Relaxed point defects in SnO2 (Pbcn)

Each is one defect in a periodic cell, named by the atoms that it adds and removes. Nearby atoms may have rearranged, and its site needn't be the most stable one. Unless it was free, the lattice is the bulk crystal's, which may come from another functional.

Mn in place of one Sn atom (MnO64Sn31, charge +3), loosely relaxed in r2SCAN:
96
Lattice="9.4622 -5.7446 0 9.4622 5.7446 0 0 -5.7446 10.4772" pbc="T T T"
O 5.781 -0.595 0.382
O 10.532 -0.64 0.413
O 15.301 -0.596 0.397
O 5.984 2.271 0.402
O 10.736 2.272 0.399
O 6.1 -3.504 0.464
O 1.036 -0.575 0.477
O 10.559 -3.705 0.607
Sn 7.095 -1.832 1.241
Mn 9.462 -4.835 1.307
Sn 2.376 -1.921 1.311
Sn 16.549 -1.921 1.303
Sn 4.721 0.961 1.301
Sn 9.462 0.97 1.307
Sn 14.203 0.962 1.312
Sn 11.83 -1.831 1.373
O 8.364 -3.704 2.005
O 12.824 -3.504 2.149
O 17.89 -0.573 2.136
O 3.625 -0.596 2.217
O 8.394 -0.641 2.201
O 13.144 -0.594 2.231
O 8.189 2.273 2.216
O 12.94 2.271 2.212
O 10.449 -5.111 2.799
O 5.891 -5.138 3.005
O 1.284 -2.254 3.024
O 6.092 -2.275 2.977
O 10.694 -2.273 3.032
O 15.459 -2.263 3.019
O 5.821 0.604 3.01
O 10.566 0.604 3.021
Sn 9.436 -6.749 3.9
Sn 11.833 -3.822 3.916
Sn 4.747 -0.964 3.916
Sn 7.08 1.914 3.932
Sn 11.837 1.919 3.933
Sn 7.079 -3.814 3.953
Sn 9.462 -0.92 3.957
Sn 14.228 -0.945 3.953
O 8.454 -5.081 4.717
O 13.098 -5.131 4.799
O 3.471 -2.262 4.819
O 8.19 -2.262 4.805
O 17.619 -2.253 4.822
O 12.905 -2.244 4.788
O 8.366 0.621 4.842
O 13.135 0.626 4.811
O 10.559 -6.34 5.584
O 10.742 -3.491 5.616
O 5.827 -0.611 5.639
O 5.85 -6.332 5.659
O 1.272 -3.484 5.658
O 6.014 -3.47 5.653
O 15.456 -3.48 5.654
O 10.545 -0.606 5.685
Sn 11.823 -7.65 6.53
Sn 4.732 -4.772 6.546
Sn 9.47 -4.787 6.526
Sn 14.194 -4.802 6.547
Sn 11.843 -1.928 6.531
Sn 7.081 -7.673 6.562
Sn 7.102 -1.905 6.564
Sn 9.455 0.959 6.568
O 8.38 -6.353 7.407
O 3.45 -3.47 7.438
O 8.19 -3.484 7.434
O 12.931 -3.48 7.437
O 13.076 -0.588 7.431
O 13.099 -6.356 7.453
O 17.646 -3.489 7.476
O 8.367 -0.595 7.507
O 6.02 -7.988 8.306
O 10.734 -8.008 8.287
O 5.788 -5.118 8.282
O 10.558 -5.125 8.251
O 15.288 -5.132 8.295
O 5.993 -2.262 8.274
O 10.767 -2.253 8.27
O 1.01 -5.082 8.375
Sn 4.696 -6.688 9.139
Sn 9.463 -6.664 9.136
Sn 2.384 -3.814 9.137
Sn 14.178 -6.709 9.176
Sn 7.087 -3.826 9.159
Sn 11.843 -3.832 9.159
Sn 16.555 -3.824 9.176
Sn 9.489 -1.004 9.193
O 8.232 -8.018 10.061
O 12.834 -8.02 10.115
O 3.569 -5.138 10.087
O 8.356 -5.143 10.072
O 13.102 -5.142 10.082
O 8.18 -2.256 10.068
O 12.928 -2.264 10.073
O 17.938 -5.114 10.288

Mn in place of one Sn atom (MnO64Sn31, charge +1, atomic moments summing to 2 μB), loosely relaxed in r2SCAN:
96
Lattice="9.4622 -5.7446 0 9.4622 5.7446 0 0 -5.7446 10.4772" pbc="T T T"
O 6.035 -3.496 0.423
O 5.824 -0.619 0.405
O 10.536 -0.637 0.415
O 15.278 -0.607 0.397
O 6.001 2.271 0.411
O 10.731 2.278 0.412
O 10.64 -3.644 0.537
O 1.038 -0.553 0.476
Mn 9.457 -4.858 1.306
Sn 2.358 -1.896 1.314
Sn 7.128 -1.92 1.275
Sn 11.802 -1.911 1.344
Sn 16.565 -1.897 1.298
Sn 4.741 0.949 1.305
Sn 9.462 0.961 1.306
Sn 14.185 0.953 1.307
O 8.278 -3.635 2.085
O 17.888 -0.553 2.136
O 12.883 -3.501 2.184
O 3.648 -0.608 2.216
O 8.389 -0.635 2.2
O 13.107 -0.616 2.209
O 8.192 2.279 2.201
O 12.923 2.271 2.203
O 10.481 -5.087 2.901
O 5.844 -5.137 3.013
O 6.069 -2.275 3.003
O 1.284 -2.242 3.034
O 15.478 -2.242 3.019
O 5.83 0.616 3.027
O 10.55 0.624 3.028
O 10.726 -2.247 3.053
Sn 9.462 -6.68 3.895
Sn 7.123 -3.836 3.908
Sn 11.806 -3.844 3.913
Sn 4.754 -0.963 3.921
Sn 9.463 -0.927 3.944
Sn 14.196 -0.95 3.935
Sn 7.098 1.934 3.924
Sn 11.833 1.929 3.927
O 8.398 -5.121 4.799
O 13.104 -5.134 4.809
O 3.472 -2.262 4.826
O 8.196 -2.263 4.806
O 12.907 -2.264 4.806
O 17.644 -2.235 4.807
O 8.368 0.624 4.829
O 13.11 0.62 4.818
O 10.565 -6.348 5.619
O 6.023 -3.492 5.634
O 10.738 -3.491 5.639
O 15.469 -3.486 5.648
O 5.827 -0.618 5.646
O 5.823 -6.356 5.653
O 1.274 -3.486 5.652
O 10.547 -0.612 5.668
Sn 7.093 -7.669 6.548
Sn 11.824 -7.67 6.545
Sn 4.732 -4.781 6.546
Sn 9.465 -4.792 6.539
Sn 14.193 -4.797 6.545
Sn 7.102 -1.926 6.547
Sn 11.834 -1.924 6.542
Sn 9.459 0.952 6.554
O 8.379 -6.357 7.424
O 13.099 -6.363 7.445
O 8.189 -3.485 7.441
O 12.919 -3.486 7.444
O 13.102 -0.61 7.439
O 3.442 -3.491 7.455
O 17.649 -3.491 7.453
O 8.36 -0.603 7.475
O 6.02 -8.007 8.285
O 10.73 -8.009 8.288
O 1.06 -5.117 8.298
O 5.814 -5.124 8.275
O 10.556 -5.121 8.263
O 15.281 -5.134 8.282
O 5.99 -2.263 8.267
O 10.745 -2.236 8.283
Sn 9.463 -6.671 9.148
Sn 4.731 -6.695 9.157
Sn 14.17 -6.708 9.17
Sn 2.345 -3.837 9.178
Sn 7.091 -3.815 9.165
Sn 11.827 -3.81 9.168
Sn 16.577 -3.844 9.178
Sn 9.465 -0.938 9.197
O 8.206 -7.997 10.039
O 12.854 -8.021 10.092
O 3.617 -5.138 10.08
O 8.373 -5.121 10.063
O 13.092 -5.131 10.066
O 8.178 -2.241 10.057
O 12.909 -2.24 10.072
O 17.902 -5.087 10.196

Mn in place of one Sn atom (MnO64Sn31, charge -1, atomic moments summing to 3.9 μB), loosely relaxed in r2SCAN:
96
Lattice="9.4622 -5.7446 0 9.4622 5.7446 0 0 -5.7446 10.4772" pbc="T T T"
O 5.994 -3.487 0.403
O 10.744 -3.481 0.405
O 5.836 -0.627 0.424
O 10.559 -0.597 0.407
O 15.281 -0.609 0.403
O 6.012 2.258 0.415
O 10.727 2.275 0.414
O 1.071 -0.567 0.456
Mn 9.454 -4.823 1.312
Sn 7.126 -1.956 1.309
Sn 11.81 -1.951 1.294
Sn 2.347 -1.888 1.311
Sn 16.561 -1.907 1.312
Sn 4.741 0.946 1.311
Sn 14.182 0.948 1.304
Sn 9.461 0.954 1.306
O 8.208 -3.539 2.171
O 12.932 -3.49 2.211
O 3.645 -0.61 2.215
O 8.381 -0.619 2.201
O 13.09 -0.625 2.191
O 17.793 -0.633 2.222
O 8.181 2.247 2.203
O 12.908 2.266 2.195
O 5.792 -5.13 3.035
O 10.488 -5.095 2.962
O 6.018 -2.263 3.03
O 15.455 -2.27 3.031
O 1.281 -2.247 3.04
O 10.757 -2.232 3.048
O 5.83 0.613 3.038
O 10.545 0.627 3.034
Sn 9.443 -6.67 3.887
Sn 7.121 -3.839 3.892
Sn 11.798 -3.844 3.9
Sn 4.742 -0.955 3.928
Sn 14.175 -0.963 3.921
Sn 9.466 -0.947 3.925
Sn 7.1 1.929 3.929
Sn 11.829 1.929 3.921
O 8.362 -5.136 4.837
O 13.098 -5.132 4.817
O 3.467 -2.265 4.826
O 8.195 -2.259 4.818
O 12.911 -2.274 4.825
O 17.653 -2.256 4.827
O 8.37 0.612 4.829
O 13.091 0.608 4.825
O 5.812 -6.37 5.647
O 10.556 -6.358 5.624
O 1.276 -3.495 5.648
O 6.021 -3.498 5.635
O 10.736 -3.494 5.647
O 15.472 -3.492 5.653
O 5.825 -0.618 5.653
O 10.548 -0.62 5.655
Sn 7.097 -7.669 6.55
Sn 11.824 -7.671 6.541
Sn 4.733 -4.791 6.543
Sn 9.465 -4.804 6.541
Sn 14.19 -4.792 6.543
Sn 7.109 -1.929 6.541
Sn 11.828 -1.925 6.547
Sn 9.464 0.944 6.552
O 8.38 -6.364 7.44
O 13.105 -6.361 7.433
O 3.449 -3.494 7.447
O 8.192 -3.492 7.44
O 12.912 -3.489 7.445
O 17.653 -3.493 7.447
O 13.115 -0.623 7.442
O 8.37 -0.611 7.466
O 6.01 -8.016 8.271
O 10.737 -7.992 8.259
O 1.098 -5.128 8.265
O 5.834 -5.131 8.265
O 10.556 -5.123 8.267
O 15.289 -5.127 8.268
O 6.006 -2.26 8.258
O 10.734 -2.237 8.281
Sn 4.747 -6.699 9.171
Sn 9.471 -6.69 9.167
Sn 14.197 -6.69 9.158
Sn 2.353 -3.821 9.191
Sn 7.099 -3.812 9.167
Sn 11.82 -3.805 9.172
Sn 16.585 -3.84 9.187
Sn 9.469 -0.911 9.212
O 8.173 -7.975 10.038
O 12.935 -7.993 10.052
O 3.662 -5.13 10.06
O 8.378 -5.118 10.056
O 13.1 -5.117 10.05
O 17.88 -5.091 10.14
O 8.18 -2.244 10.059
O 12.909 -2.24 10.067

Mn in place of one Sn atom (MnO64Sn31, atomic moments summing to 2.9 μB), loosely relaxed in r2SCAN:
96
Lattice="9.4622 -5.7446 0 9.4622 5.7446 0 0 -5.7446 10.4772" pbc="T T T"
O 6.004 -3.491 0.409
O 5.833 -0.626 0.419
O 10.542 -0.624 0.414
O 15.273 -0.609 0.395
O 6.01 2.27 0.414
O 10.728 2.283 0.415
O 10.663 -3.591 0.496
O 1.052 -0.546 0.472
Mn 9.463 -4.855 1.31
Sn 7.14 -1.951 1.285
Sn 11.786 -1.95 1.329
Sn 2.358 -1.888 1.314
Sn 16.567 -1.888 1.299
Sn 4.745 0.949 1.308
Sn 14.178 0.95 1.304
Sn 9.462 0.959 1.307
O 8.266 -3.592 2.12
O 17.874 -0.547 2.143
O 12.921 -3.49 2.207
O 3.652 -0.61 2.219
O 8.385 -0.626 2.2
O 13.093 -0.625 2.196
O 8.196 2.283 2.2
O 12.914 2.271 2.201
O 10.49 -5.089 2.923
O 5.819 -5.135 3.019
O 6.056 -2.27 3.011
O 1.283 -2.236 3.036
O 15.487 -2.234 3.023
O 5.833 0.619 3.033
O 10.544 0.633 3.033
O 10.749 -2.235 3.068
Sn 9.461 -6.667 3.895
Sn 7.136 -3.841 3.884
Sn 11.811 -3.841 3.908
Sn 4.756 -0.962 3.924
Sn 14.181 -0.953 3.925
Sn 9.465 -0.935 3.934
Sn 7.101 1.939 3.922
Sn 11.83 1.931 3.925
O 8.384 -5.13 4.816
O 13.105 -5.136 4.813
O 3.471 -2.264 4.828
O 8.197 -2.262 4.809
O 12.918 -2.27 4.821
O 17.65 -2.235 4.81
O 8.368 0.622 4.824
O 13.097 0.615 4.823
O 5.815 -6.362 5.648
O 10.566 -6.354 5.625
O 1.272 -3.49 5.65
O 6.026 -3.501 5.626
O 10.741 -3.498 5.644
O 15.473 -3.491 5.647
O 5.826 -0.621 5.651
O 10.545 -0.618 5.663
Sn 7.091 -7.669 6.548
Sn 4.731 -4.785 6.546
Sn 9.467 -4.799 6.543
Sn 14.193 -4.795 6.546
Sn 7.101 -1.935 6.541
Sn 11.834 -1.924 6.544
Sn 9.457 0.946 6.548
Sn 11.823 -7.681 6.551
O 8.38 -6.363 7.428
O 13.1 -6.367 7.439
O 8.189 -3.49 7.441
O 12.913 -3.491 7.445
O 17.646 -3.498 7.448
O 13.111 -0.619 7.442
O 3.436 -3.501 7.464
O 8.359 -0.609 7.466
O 6.008 -8.016 8.272
O 10.727 -8.007 8.283
O 1.079 -5.13 8.275
O 5.827 -5.129 8.269
O 10.555 -5.122 8.269
O 15.28 -5.136 8.28
O 5.992 -2.264 8.264
O 10.738 -2.236 8.282
Sn 4.744 -6.697 9.167
Sn 9.46 -6.679 9.158
Sn 14.169 -6.708 9.168
Sn 2.327 -3.841 9.208
Sn 7.093 -3.813 9.167
Sn 11.823 -3.806 9.171
Sn 16.576 -3.842 9.185
Sn 9.464 -0.921 9.198
O 8.177 -7.981 10.025
O 12.87 -8.015 10.081
O 3.642 -5.136 10.073
O 8.378 -5.112 10.06
O 13.09 -5.127 10.058
O 8.18 -2.236 10.056
O 12.901 -2.234 10.069
O 17.898 -5.09 10.167

Mn in place of one Sn atom (MnO64Sn31, charge +2, atomic moments summing to 1.2 μB), loosely relaxed in r2SCAN:
96
Lattice="9.4622 -5.7446 0 9.4622 5.7446 0 0 -5.7446 10.4772" pbc="T T T"
O 5.816 -0.601 0.38
O 10.539 -0.617 0.408
O 15.272 -0.605 0.408
O 5.986 2.269 0.396
O 10.743 2.282 0.406
O 10.596 -3.636 0.534
O 6.117 -3.512 0.475
O 1.051 -0.569 0.473
Mn 9.436 -4.946 1.325
Sn 2.374 -1.908 1.319
Sn 16.548 -1.916 1.283
Sn 7.119 -1.849 1.259
Sn 11.823 -1.835 1.345
Sn 4.728 0.955 1.29
Sn 9.463 0.984 1.303
Sn 14.198 0.962 1.314
O 8.31 -3.656 2.075
O 12.796 -3.519 2.116
O 3.656 -0.606 2.202
O 8.393 -0.62 2.198
O 13.12 -0.594 2.23
O 17.865 -0.577 2.153
O 8.184 2.283 2.203
O 12.939 2.273 2.21
O 10.483 -5.131 2.895
O 5.858 -5.132 3.02
O 1.281 -2.253 3.029
O 6.087 -2.265 2.99
O 10.669 -2.273 3.012
O 15.454 -2.256 3.006
O 5.825 0.623 3.008
O 10.564 0.613 3.017
Sn 9.46 -6.703 3.915
Sn 11.786 -3.853 3.9
Sn 4.754 -0.953 3.912
Sn 9.454 -0.913 3.948
Sn 14.212 -0.95 3.949
Sn 7.088 1.935 3.927
Sn 11.837 1.925 3.928
Sn 7.086 -3.825 3.954
O 8.399 -5.111 4.786
O 13.102 -5.121 4.794
O 3.476 -2.253 4.811
O 8.19 -2.258 4.804
O 12.882 -2.256 4.765
O 17.633 -2.238 4.813
O 8.368 0.633 4.831
O 13.122 0.621 4.817
O 10.566 -6.332 5.616
O 10.73 -3.484 5.624
O 5.828 -0.602 5.638
O 5.839 -6.347 5.657
O 1.284 -3.476 5.65
O 6.007 -3.467 5.651
O 15.461 -3.469 5.65
O 10.551 -0.604 5.659
Sn 11.832 -7.646 6.526
Sn 4.737 -4.781 6.543
Sn 9.463 -4.78 6.535
Sn 14.194 -4.787 6.54
Sn 11.834 -1.924 6.527
Sn 7.098 -7.669 6.56
Sn 7.101 -1.9 6.557
Sn 9.472 0.964 6.551
O 8.382 -6.349 7.424
O 13.102 -6.346 7.445
O 3.469 -3.463 7.429
O 8.186 -3.474 7.433
O 12.93 -3.469 7.436
O 13.099 -0.605 7.425
O 17.665 -3.484 7.457
O 8.369 -0.587 7.474
O 6.054 -7.999 8.321
O 10.745 -8.004 8.28
O 1.072 -5.108 8.3
O 5.809 -5.121 8.271
O 10.561 -5.111 8.257
O 15.287 -5.12 8.287
O 5.996 -2.252 8.272
O 10.759 -2.234 8.275
Sn 4.722 -6.694 9.139
Sn 9.476 -6.66 9.136
Sn 2.392 -3.826 9.12
Sn 14.179 -6.696 9.169
Sn 16.608 -3.855 9.178
Sn 7.094 -3.818 9.157
Sn 11.84 -3.807 9.161
Sn 9.476 -0.948 9.184
O 8.281 -8.03 10.079
O 12.845 -8.008 10.09
O 3.603 -5.135 10.066
O 8.366 -5.133 10.066
O 13.1 -5.125 10.077
O 8.188 -2.251 10.057
O 12.938 -2.254 10.079
O 17.892 -5.134 10.19

Mo in place of one Sn atom (MoO64Sn31, charge +2), loosely relaxed in r2SCAN:
96
Lattice="9.4622 -5.7446 0 9.4622 5.7446 0 0 -5.7446 10.4772" pbc="T T T"
O 6.047 -3.481 0.439
O 1.041 -0.603 0.449
O 5.789 -0.591 0.389
O 10.535 -0.646 0.41
O 15.301 -0.603 0.409
O 5.991 2.266 0.401
O 10.738 2.258 0.403
O 10.651 -3.625 0.522
Mo 9.462 -4.791 1.308
Sn 2.377 -1.935 1.303
Sn 7.08 -1.853 1.265
Sn 11.845 -1.853 1.349
Sn 16.549 -1.935 1.309
Sn 4.717 0.963 1.3
Sn 9.462 0.953 1.306
Sn 14.206 0.963 1.312
O 8.273 -3.623 2.092
O 12.877 -3.481 2.175
O 3.624 -0.602 2.206
O 8.391 -0.646 2.204
O 13.137 -0.591 2.226
O 17.885 -0.603 2.166
O 8.187 2.258 2.212
O 12.933 2.267 2.213
O 10.497 -5.105 2.886
O 5.874 -5.133 3.015
O 6.061 -2.27 3
O 10.728 -2.258 3.03
O 15.474 -2.257 3.033
O 1.282 -2.246 3.025
O 5.819 0.605 3.011
O 10.559 0.613 3.025
Sn 9.445 -6.747 3.937
Sn 11.853 -3.805 3.922
Sn 4.738 -0.96 3.912
Sn 14.222 -0.939 3.945
Sn 7.085 1.906 3.933
Sn 11.833 1.923 3.933
Sn 7.08 -3.819 3.958
Sn 9.471 -0.932 3.95
O 8.422 -5.11 4.758
O 13.1 -5.133 4.805
O 3.463 -2.257 4.819
O 8.191 -2.266 4.808
O 17.631 -2.271 4.832
O 12.926 -2.245 4.812
O 8.37 0.613 4.838
O 13.125 0.627 4.816
O 10.561 -6.346 5.614
O 10.743 -3.49 5.617
O 5.822 -0.615 5.637
O 5.843 -6.34 5.656
O 1.272 -3.481 5.656
O 6.007 -3.474 5.657
O 15.463 -3.491 5.655
O 10.55 -0.61 5.676
Sn 11.828 -7.654 6.538
Sn 4.731 -4.783 6.546
Sn 9.466 -4.786 6.53
Sn 14.194 -4.805 6.546
Sn 11.841 -1.929 6.536
Sn 7.083 -7.674 6.557
Sn 7.098 -1.909 6.554
Sn 9.458 0.958 6.562
O 8.375 -6.355 7.415
O 3.455 -3.473 7.434
O 8.191 -3.48 7.435
O 12.923 -3.491 7.437
O 13.084 -0.595 7.434
O 13.103 -6.36 7.454
O 17.645 -3.489 7.474
O 8.364 -0.601 7.477
O 5.999 -7.99 8.282
O 10.733 -8.01 8.284
O 1.04 -5.109 8.333
O 5.799 -5.117 8.277
O 10.553 -5.132 8.254
O 15.287 -5.133 8.288
O 6 -2.257 8.273
O 10.755 -2.27 8.26
Sn 4.704 -6.683 9.147
Sn 9.453 -6.677 9.143
Sn 2.382 -3.818 9.135
Sn 14.188 -6.705 9.18
Sn 7.092 -3.821 9.159
Sn 11.839 -3.839 9.159
Sn 16.535 -3.806 9.171
Sn 9.48 -1.001 9.156
O 8.198 -8.003 10.062
O 12.865 -8.014 10.093
O 3.586 -5.133 10.077
O 8.363 -5.133 10.067
O 13.104 -5.141 10.08
O 12.914 -2.257 10.058
O 8.183 -2.246 10.067
O 17.891 -5.107 10.204

Mo in place of one Sn atom (MoO64Sn31, charge +1, atomic moments summing to 0.9 μB), loosely relaxed in r2SCAN:
96
Lattice="9.4622 -5.7446 0 9.4622 5.7446 0 0 -5.7446 10.4772" pbc="T T T"
O 6.027 -3.481 0.418
O 5.804 -0.596 0.396
O 10.549 -0.637 0.407
O 15.298 -0.604 0.403
O 6.002 2.266 0.403
O 10.739 2.262 0.409
O 10.723 -3.593 0.471
O 1.05 -0.585 0.455
Mo 9.459 -4.799 1.337
Sn 2.374 -1.921 1.3
Sn 7.081 -1.886 1.269
Sn 11.832 -1.911 1.326
Sn 16.559 -1.925 1.302
Sn 9.465 0.946 1.302
Sn 4.723 0.963 1.299
Sn 14.199 0.955 1.301
O 8.22 -3.636 2.117
O 12.919 -3.475 2.205
O 8.389 -0.653 2.195
O 3.634 -0.603 2.206
O 13.118 -0.607 2.206
O 17.892 -0.609 2.169
O 8.191 2.256 2.202
O 12.931 2.266 2.202
O 5.854 -5.136 3.013
O 10.524 -5.089 2.968
O 6.048 -2.267 3.007
O 10.731 -2.256 3.033
O 1.288 -2.246 3.023
O 15.483 -2.246 3.028
O 5.828 0.61 3.013
O 10.553 0.618 3.025
Sn 9.468 -6.719 3.935
Sn 7.08 -3.826 3.947
Sn 11.844 -3.807 3.931
Sn 4.741 -0.95 3.916
Sn 9.47 -0.938 3.937
Sn 14.203 -0.945 3.929
Sn 7.094 1.92 3.924
Sn 11.835 1.927 3.921
O 8.402 -5.116 4.787
O 13.11 -5.126 4.816
O 3.466 -2.253 4.816
O 8.188 -2.266 4.803
O 17.644 -2.256 4.821
O 12.92 -2.244 4.823
O 8.372 0.616 4.823
O 13.118 0.627 4.812
O 5.834 -6.342 5.644
O 10.566 -6.345 5.632
O 1.277 -3.477 5.642
O 10.74 -3.481 5.64
O 15.467 -3.484 5.645
O 5.826 -0.611 5.638
O 6.004 -3.476 5.653
O 10.553 -0.607 5.657
Sn 7.089 -7.664 6.546
Sn 11.834 -7.662 6.541
Sn 4.728 -4.786 6.545
Sn 9.466 -4.785 6.537
Sn 14.197 -4.793 6.547
Sn 7.099 -1.91 6.546
Sn 11.83 -1.919 6.548
Sn 9.463 0.962 6.544
O 8.376 -6.35 7.422
O 13.107 -6.357 7.444
O 3.452 -3.482 7.439
O 8.188 -3.478 7.432
O 12.918 -3.484 7.44
O 17.651 -3.478 7.442
O 8.369 -0.6 7.449
O 13.1 -0.604 7.433
O 6.009 -7.992 8.273
O 10.735 -8 8.272
O 1.077 -5.121 8.281
O 5.813 -5.118 8.269
O 10.552 -5.122 8.262
O 15.287 -5.125 8.274
O 6.005 -2.251 8.267
O 10.743 -2.245 8.277
Sn 9.46 -6.679 9.149
Sn 4.721 -6.684 9.151
Sn 14.191 -6.695 9.169
Sn 2.363 -3.817 9.156
Sn 7.096 -3.814 9.159
Sn 11.831 -3.82 9.162
Sn 16.564 -3.815 9.162
Sn 9.461 -0.945 9.164
O 8.193 -7.988 10.058
O 12.893 -8.006 10.073
O 3.614 -5.13 10.066
O 8.369 -5.125 10.061
O 13.104 -5.128 10.063
O 17.883 -5.081 10.102
O 8.189 -2.244 10.06
O 12.915 -2.246 10.058

Ag in place of one Sn atom (AgO64Sn31, charge -3), loosely relaxed in r2SCAN:
96
Lattice="9.4622 -5.7446 0 9.4622 5.7446 0 0 -5.7446 10.4772" pbc="T T T"
O 10.799 -3.311 0.265
O 1.237 -0.7 0.266
O 6.001 -3.492 0.411
O 5.836 -0.617 0.419
O 10.566 -0.579 0.414
O 15.264 -0.623 0.426
O 10.756 2.219 0.413
O 6.019 2.251 0.424
Ag 9.471 -4.686 1.298
Sn 2.354 -1.916 1.299
Sn 11.842 -1.937 1.265
Sn 16.578 -1.904 1.315
Sn 4.731 0.952 1.31
Sn 9.463 0.954 1.308
Sn 14.193 0.951 1.304
Sn 7.078 -1.936 1.357
O 12.928 -3.487 2.207
O 3.66 -0.621 2.187
O 8.35 -0.564 2.203
O 13.09 -0.617 2.194
O 8.175 2.236 2.197
O 12.905 2.249 2.195
O 17.716 -0.678 2.323
O 8.13 -3.292 2.365
O 1.266 -2.291 3.023
O 15.424 -2.288 3.028
O 10.779 -2.225 3.034
O 5.812 0.633 3.044
O 10.545 0.606 3.035
O 5.769 -5.116 3.057
O 5.906 -2.236 3.07
O 10.678 -5.23 3.182
Sn 9.461 -6.65 3.887
Sn 7.078 -3.81 3.941
Sn 11.8 -3.829 3.923
Sn 9.438 -0.981 3.899
Sn 14.179 -0.962 3.916
Sn 4.703 -0.922 3.945
Sn 7.106 1.939 3.921
Sn 11.814 1.918 3.917
O 13.116 -5.109 4.845
O 3.435 -2.253 4.822
O 12.916 -2.267 4.834
O 17.664 -2.257 4.828
O 8.368 0.615 4.81
O 13.089 0.607 4.829
O 8.335 -5.124 4.872
O 8.181 -2.238 4.872
O 5.812 -6.374 5.648
O 1.281 -3.506 5.645
O 15.475 -3.48 5.649
O 10.559 -0.617 5.612
O 10.513 -6.389 5.689
O 5.992 -3.488 5.671
O 10.728 -3.483 5.674
O 5.819 -0.613 5.668
Sn 7.121 -7.663 6.538
Sn 11.818 -7.665 6.537
Sn 4.73 -4.81 6.546
Sn 14.195 -4.781 6.546
Sn 11.804 -1.918 6.546
Sn 9.463 0.933 6.533
Sn 9.458 -4.809 6.557
Sn 7.103 -1.92 6.56
O 13.105 -6.359 7.427
O 3.467 -3.488 7.426
O 12.914 -3.481 7.436
O 17.658 -3.482 7.414
O 8.414 -0.648 7.405
O 13.113 -0.631 7.443
O 8.365 -6.363 7.475
O 8.175 -3.507 7.451
O 10.743 -7.987 8.233
O 1.126 -5.127 8.218
O 6.013 -8.013 8.254
O 5.832 -5.141 8.265
O 10.553 -5.135 8.28
O 15.269 -5.111 8.251
O 6.022 -2.255 8.275
O 10.722 -2.267 8.252
Sn 4.747 -6.712 9.174
Sn 9.479 -6.724 9.191
Sn 14.212 -6.671 9.151
Sn 2.38 -3.819 9.155
Sn 7.104 -3.83 9.18
Sn 11.821 -3.81 9.163
Sn 16.588 -3.831 9.17
Sn 9.469 -0.912 9.205
O 17.713 -5.234 9.905
O 13.004 -7.985 10.026
O 3.696 -5.117 10.034
O 13.107 -5.121 10.05
O 8.146 -7.972 10.062
O 8.377 -5.139 10.06
O 8.196 -2.292 10.07
O 12.978 -2.305 10.061

Ag in place of one Sn atom (AgO64Sn31, charge -1, atomic moments summing to 1.9 μB), relaxed in r2SCAN:
96
Lattice="9.4622 -5.7446 0 9.4622 5.7446 0 0 -5.7446 10.4772" pbc="T T T"
O 6.003 -3.491 0.41
O 10.745 -3.418 0.35
O 1.143 -0.632 0.358
O 5.831 -0.62 0.419
O 10.559 -0.598 0.412
O 15.271 -0.62 0.411
O 6.011 2.253 0.414
O 10.743 2.256 0.414
Ag 9.462 -4.816 1.307
Sn 2.362 -1.914 1.315
Sn 7.104 -1.939 1.321
Sn 11.823 -1.939 1.292
Sn 16.562 -1.914 1.3
Sn 4.733 0.948 1.309
Sn 14.191 0.946 1.304
Sn 9.462 0.955 1.306
O 12.922 -3.49 2.206
O 3.654 -0.62 2.203
O 8.366 -0.596 2.203
O 13.095 -0.621 2.196
O 8.182 2.255 2.199
O 12.913 2.254 2.2
O 8.182 -3.415 2.267
O 17.783 -0.632 2.254
O 5.796 -5.123 3.039
O 1.271 -2.266 3.03
O 5.984 -2.251 3.043
O 15.461 -2.26 3.026
O 10.764 -2.236 3.043
O 5.819 0.624 3.038
O 10.547 0.619 3.033
O 10.604 -5.171 3.094
Sn 9.465 -6.675 3.919
Sn 7.1 -3.827 3.924
Sn 11.82 -3.821 3.927
Sn 9.456 -0.957 3.918
Sn 14.185 -0.954 3.919
Sn 4.727 -0.941 3.934
Sn 7.099 1.933 3.924
Sn 11.825 1.923 3.922
O 8.361 -5.13 4.848
O 13.109 -5.122 4.832
O 3.452 -2.256 4.823
O 12.922 -2.262 4.832
O 17.654 -2.252 4.823
O 8.184 -2.249 4.837
O 8.37 0.618 4.816
O 13.095 0.611 4.826
O 5.815 -6.366 5.647
O 1.278 -3.494 5.646
O 15.472 -3.486 5.648
O 10.554 -0.616 5.639
O 10.544 -6.369 5.664
O 6.006 -3.493 5.652
O 10.737 -3.485 5.662
O 5.82 -0.616 5.656
Sn 7.102 -7.665 6.542
Sn 11.828 -7.671 6.544
Sn 4.732 -4.8 6.546
Sn 14.194 -4.788 6.546
Sn 7.096 -1.926 6.549
Sn 11.823 -1.919 6.548
Sn 9.46 0.946 6.539
Sn 9.464 -4.799 6.554
O 13.105 -6.361 7.435
O 3.456 -3.493 7.44
O 8.184 -3.493 7.445
O 12.914 -3.485 7.443
O 17.65 -3.485 7.429
O 8.381 -0.625 7.427
O 13.111 -0.622 7.445
O 8.372 -6.362 7.453
O 1.101 -5.13 8.245
O 6.003 -8.007 8.26
O 10.741 -7.995 8.255
O 5.829 -5.133 8.266
O 10.553 -5.127 8.276
O 15.276 -5.121 8.262
O 6.01 -2.256 8.27
O 10.734 -2.252 8.269
Sn 4.741 -6.698 9.172
Sn 9.47 -6.702 9.175
Sn 14.197 -6.685 9.158
Sn 2.363 -3.826 9.169
Sn 7.099 -3.822 9.169
Sn 11.825 -3.813 9.167
Sn 16.567 -3.821 9.164
Sn 9.459 -0.93 9.172
O 8.163 -7.982 10.048
O 12.942 -7.996 10.048
O 17.781 -5.172 9.998
O 3.665 -5.125 10.053
O 8.376 -5.126 10.059
O 13.103 -5.121 10.055
O 8.192 -2.266 10.062
O 12.927 -2.261 10.066
